Relaxed structures from a DFT study of hexafluorobutadiene adsorbed on bare Si(100), with buckled dimers (p(2×2))

They can include metastable forms and reference structures, such as a clean host or a free molecule. Learned potentials proposed many of the starting structures, and made any amorphous part.

The free adsorbate (C4F6), relaxed in r2SCAN+rVV10:
10
C4F6
F -0.531 1.405 -1.418
C -0.215 0.918 -0.202
F 0 1.972 0.611
C -1.088 -0.176 0.333
F -2.352 -0.169 0.661
C -0.113 -1.095 0.338
F -0.033 -2.354 0.674
C 0.93 -0.162 -0.199
F 1.435 -0.455 -1.413
F 1.968 0.116 0.614
